Relaxed crystal structures

DyZn (Pm-3m), relaxed in r2SCAN:
{"group": "Pm-3m", "cell": {"a": 3.547}, "sites": [["Dy", "1a", 0, 0, 0], ["Zn", "1b", 0.5, 0.5, 0.5]]}

BaCd (Cmcm), no spin, relaxed in r2SCAN:
{"group": "Cmcm", "cell": {"a": 4.718, "b": 12.663, "c": 5.386}, "sites": [["Ba", "4c", 0, 0.1411, 0.25], ["Cd", "4c", 0, 0.4348, 0.25]]}

DyZn (Cmcm), no spin, relaxed in r2SCAN:
{"group": "Cmcm", "cell": {"a": 3.723, "b": 11.162, "c": 4.43}, "sites": [["Dy", "4c", 0, 0.1504, 0.25], ["Zn", "4c", 0, 0.4303, 0.25]]}

LiTl (Cmcm), no spin, relaxed in r2SCAN:
{"group": "Cmcm", "cell": {"a": 3.285, "b": 11.004, "c": 4.744}, "sites": [["Tl", "4c", 0, 0.1615, 0.25], ["Li", "4c", 0, 0.4258, 0.25]]}
